Relaxed structures from a DFT study of CN adsorbed on Al/Sc-terminated Al3Sc(111)

They can include metastable forms and reference structures, such as a clean host or a free molecule. Learned potentials proposed many of the starting structures, and made any amorphous part.

A slab (Al48CNSc16), relaxed in rev-vdW-DF2 with the first 32 atoms held:
66
Lattice="11.5808 0 0 -5.7904 10.0292 0 0 0 22.5" pbc="T T F"
Sc 0 0 6
Al 2.895 0 6
Sc 5.79 0 6
Al 8.686 0 6
Al -1.448 2.507 6
Al 1.448 2.507 6
Al 4.343 2.507 6
Al 7.238 2.507 6
Sc -2.895 5.015 6
Al 0 5.015 6
Sc 2.895 5.015 6
Al 5.79 5.015 6
Al -4.343 7.522 6
Al -1.448 7.522 6
Al 1.448 7.522 6
Al 4.343 7.522 6
Al 1.448 0.836 8.364
Al 4.343 0.836 8.364
Al 7.238 0.836 8.364
Al 10.133 0.836 8.364
Sc 0 3.343 8.364
Al 2.895 3.343 8.364
Sc 5.79 3.343 8.364
Al 8.686 3.343 8.364
Al -1.448 5.85 8.364
Al 1.448 5.85 8.364
Al 4.343 5.85 8.364
Al 7.238 5.85 8.364
Sc -2.895 8.358 8.364
Al 0 8.358 8.364
Sc 2.895 8.358 8.364
Al 5.79 8.358 8.364
Sc 2.895 1.678 10.731
Sc 8.69 1.658 10.704
Al 4.327 4.162 10.722
Sc 0.008 6.685 10.709
Al -4.331 9.194 10.738
Al -0.004 1.709 10.767
Al 5.787 1.691 10.754
Al -1.443 4.175 10.788
Al 1.396 4.158 10.755
Al 7.217 4.162 10.824
Al -2.887 6.686 10.782
Al 2.895 6.715 10.756
Sc 5.789 6.667 10.769
Al -1.492 9.168 10.775
Al 1.475 9.169 10.76
Al 4.311 9.165 10.772
Sc 2.854 5.013 13.024
Sc -0.004 10.022 13.046
Sc -0.007 0.015 13.053
Al 7.209 2.423 13.127
Al -4.292 7.664 13.083
Al -1.412 2.513 13.209
Al 4.362 2.543 13.234
Sc -2.894 5.022 13.245
Al 0.004 4.987 13.221
Al 1.457 7.541 13.245
Al -1.436 7.561 13.215
Al 2.885 9.991 13.249
Al 2.896 0.006 13.268
Al 1.423 2.517 13.265
Al 5.639 5.004 13.284
Al 4.298 7.526 13.259
C 6.873 5.199 14.861
N 7.92 5.206 15.416

A slab (Al48CNSc16), relaxed in rev-vdW-DF2 with the first 32 atoms held:
66
Lattice="11.5808 0 0 -5.7904 10.0292 0 0 0 22.5" pbc="T T F"
Sc 0 0 6
Al 2.895 0 6
Sc 5.79 0 6
Al 8.686 0 6
Al -1.448 2.507 6
Al 1.448 2.507 6
Al 4.343 2.507 6
Al 7.238 2.507 6
Sc -2.895 5.015 6
Al 0 5.015 6
Sc 2.895 5.015 6
Al 5.79 5.015 6
Al -4.343 7.522 6
Al -1.448 7.522 6
Al 1.448 7.522 6
Al 4.343 7.522 6
Al 1.448 0.836 8.364
Al 4.343 0.836 8.364
Al 7.238 0.836 8.364
Al 10.133 0.836 8.364
Sc 0 3.343 8.364
Al 2.895 3.343 8.364
Sc 5.79 3.343 8.364
Al 8.686 3.343 8.364
Al -1.448 5.85 8.364
Al 1.448 5.85 8.364
Al 4.343 5.85 8.364
Al 7.238 5.85 8.364
Sc -2.895 8.358 8.364
Al 0 8.358 8.364
Sc 2.895 8.358 8.364
Al 5.79 8.358 8.364
Al 7.275 4.164 10.647
Sc 2.869 1.66 10.734
Sc 8.702 1.661 10.74
Al 4.304 4.151 10.653
Al -2.879 6.732 10.74
Sc 0.006 6.713 10.678
Al 2.874 6.733 10.737
Al -0.005 1.75 10.756
Al 5.784 1.709 10.808
Al -1.449 4.205 10.797
Al 1.434 4.197 10.791
Al -4.342 9.177 10.761
Al -1.475 9.187 10.767
Al 1.476 9.19 10.762
Al 4.334 9.171 10.766
Sc 5.785 6.613 11.054
Sc -0.003 0.112 13.036
Al 5.792 4.213 12.953
Sc 3.132 5.107 13.065
Sc 8.421 5.123 13.092
Sc 0.014 10.018 13.05
Al -1.398 2.638 13.239
Al 1.396 2.634 13.246
Al -0.006 5.069 13.222
Al -1.436 7.532 13.213
Al 1.458 7.541 13.219
Al 2.919 0.016 13.265
Al 8.67 0.001 13.278
Al -4.229 7.822 13.38
Al 4.283 7.796 13.373
Al 4.15 2.327 13.464
Al 7.453 2.312 13.508
N 5.06 6.007 13.458
C 6.444 6.034 13.47

A slab (Al48CNSc16), relaxed in rev-vdW-DF2 with the first 32 atoms held:
66
Lattice="11.5808 0 0 -5.7904 10.0292 0 0 0 22.5" pbc="T T F"
Sc 0 0 6
Al 2.895 0 6
Sc 5.79 0 6
Al 8.686 0 6
Al -1.448 2.507 6
Al 1.448 2.507 6
Al 4.343 2.507 6
Al 7.238 2.507 6
Sc -2.895 5.015 6
Al 0 5.015 6
Sc 2.895 5.015 6
Al 5.79 5.015 6
Al -4.343 7.522 6
Al -1.448 7.522 6
Al 1.448 7.522 6
Al 4.343 7.522 6
Al 1.448 0.836 8.364
Al 4.343 0.836 8.364
Al 7.238 0.836 8.364
Al 10.133 0.836 8.364
Sc 0 3.343 8.364
Al 2.895 3.343 8.364
Sc 5.79 3.343 8.364
Al 8.686 3.343 8.364
Al -1.448 5.85 8.364
Al 1.448 5.85 8.364
Al 4.343 5.85 8.364
Al 7.238 5.85 8.364
Sc -2.895 8.358 8.364
Al 0 8.358 8.364
Sc 2.895 8.358 8.364
Al 5.79 8.358 8.364
Sc 2.874 1.67 10.703
Al 7.222 4.193 10.721
Sc -0.015 6.679 10.706
Sc 5.789 6.686 10.737
Al 4.359 9.177 10.705
Al -0.012 1.702 10.758
Al 5.782 1.712 10.818
Sc 8.668 1.66 10.789
Al -1.439 4.161 10.756
Al 1.401 4.156 10.761
Al 4.357 4.165 10.766
Al -2.894 6.733 10.757
Al 2.888 6.719 10.775
Al -4.305 9.177 10.751
Al -1.464 9.193 10.783
Al 1.452 9.171 10.785
Sc -2.902 5.037 13.032
Sc 2.873 4.998 13.044
Sc -5.768 10.018 13.024
Sc 5.8 0.014 13.134
Al -1.441 2.533 13.21
Al 1.399 2.511 13.247
Al 4.27 2.529 13.191
Al -0.022 4.981 13.242
Al 1.426 7.462 13.197
Al -4.307 7.551 13.241
Al 3.005 9.794 13.184
Al -2.897 10.014 13.248
Al 7.159 2.693 13.268
Al 5.754 5.013 13.256
Al -1.472 7.53 13.252
Al 4.356 7.481 13.262
C 7.654 0.581 14.585
N 6.846 1.44 14.875

A slab (Al48CNSc16), relaxed in rev-vdW-DF2 with the first 32 atoms held:
66
Lattice="11.5808 0 0 -5.7904 10.0292 0 0 0 22.5" pbc="T T F"
Sc 0 0 6
Al 2.895 0 6
Sc 5.79 0 6
Al 8.686 0 6
Al -1.448 2.507 6
Al 1.448 2.507 6
Al 4.343 2.507 6
Al 7.238 2.507 6
Sc -2.895 5.015 6
Al 0 5.015 6
Sc 2.895 5.015 6
Al 5.79 5.015 6
Al -4.343 7.522 6
Al -1.448 7.522 6
Al 1.448 7.522 6
Al 4.343 7.522 6
Al 1.448 0.836 8.364
Al 4.343 0.836 8.364
Al 7.238 0.836 8.364
Al 10.133 0.836 8.364
Sc 0 3.343 8.364
Al 2.895 3.343 8.364
Sc 5.79 3.343 8.364
Al 8.686 3.343 8.364
Al -1.448 5.85 8.364
Al 1.448 5.85 8.364
Al 4.343 5.85 8.364
Al 7.238 5.85 8.364
Sc -2.895 8.358 8.364
Al 0 8.358 8.364
Sc 2.895 8.358 8.364
Al 5.79 8.358 8.364
Sc 8.632 1.652 10.631
Al -0.016 1.708 10.743
Sc 2.897 1.672 10.743
Al -1.451 4.166 10.707
Sc 5.785 6.689 10.724
Al 5.771 1.703 10.766
Al 1.439 4.169 10.782
Al 4.394 4.168 10.76
Al 7.23 4.187 10.792
Al -2.907 6.702 10.827
Sc -0.014 6.676 10.756
Al 2.9 6.743 10.774
Al -4.353 9.198 10.825
Al -1.494 9.17 10.781
Al 1.458 9.162 10.759
Al 4.348 9.204 10.803
Al 9.712 2.267 12.937
Sc 3.031 5.081 13.042
Sc -0.013 10.013 13.05
Sc 0.02 0.28 13.246
Al 7.101 2.518 13.225
Sc -2.667 4.899 13.211
Al -1.455 7.55 13.246
Al 2.826 9.885 13.23
Al -2.865 9.988 13.226
Al 1.747 2.618 13.332
Al 4.426 2.57 13.286
Al 0.263 5.069 13.297
Al 5.902 5.055 13.302
Al -4.28 7.548 13.315
Al 1.505 7.524 13.318
Al 4.433 7.594 13.302
C -0.214 2.45 13.973
N -0.923 3.616 13.968

A slab (Al48CNSc16), relaxed in rev-vdW-DF2 with the first 32 atoms held:
66
Lattice="11.5808 0 0 -5.7904 10.0292 0 0 0 22.5" pbc="T T F"
Sc 0 0 6
Al 2.895 0 6
Sc 5.79 0 6
Al 8.686 0 6
Al -1.448 2.507 6
Al 1.448 2.507 6
Al 4.343 2.507 6
Al 7.238 2.507 6
Sc -2.895 5.015 6
Al 0 5.015 6
Sc 2.895 5.015 6
Al 5.79 5.015 6
Al -4.343 7.522 6
Al -1.448 7.522 6
Al 1.448 7.522 6
Al 4.343 7.522 6
Al 1.448 0.836 8.364
Al 4.343 0.836 8.364
Al 7.238 0.836 8.364
Al 10.133 0.836 8.364
Sc 0 3.343 8.364
Al 2.895 3.343 8.364
Sc 5.79 3.343 8.364
Al 8.686 3.343 8.364
Al -1.448 5.85 8.364
Al 1.448 5.85 8.364
Al 4.343 5.85 8.364
Al 7.238 5.85 8.364
Sc -2.895 8.358 8.364
Al 0 8.358 8.364
Sc 2.895 8.358 8.364
Al 5.79 8.358 8.364
Sc 2.869 1.658 10.733
Al 5.741 1.669 10.662
Al -1.404 4.174 10.739
Al 7.226 4.224 10.657
Sc 0.023 6.679 10.681
Sc 5.791 6.715 10.741
Al 1.473 9.169 10.731
Al -0.015 1.686 10.76
Al 1.43 4.165 10.761
Al 4.373 4.161 10.796
Al -2.874 6.683 10.811
Al 2.903 6.716 10.759
Al -4.286 9.16 10.753
Al -1.44 9.175 10.799
Al 4.32 9.208 10.765
Sc 8.615 1.717 11.051
Al 6.548 2.913 12.972
Sc 2.895 5.03 13.043
Sc -5.687 9.975 13.037
Sc 5.992 0.171 13.069
Sc 8.641 4.734 13.094
Al 0.012 5.004 13.208
Al -4.208 7.505 13.243
Al -1.399 7.501 13.233
Al 1.476 7.546 13.21
Al -2.812 9.929 13.239
Al 1.478 2.524 13.252
Al 4.342 7.512 13.268
Al 4.095 2.429 13.449
Al -1.13 2.452 13.396
Al 3.12 9.857 13.388
N 7.741 1.383 13.459
C 8.453 2.573 13.473
Al 5.731 5.294 13.489
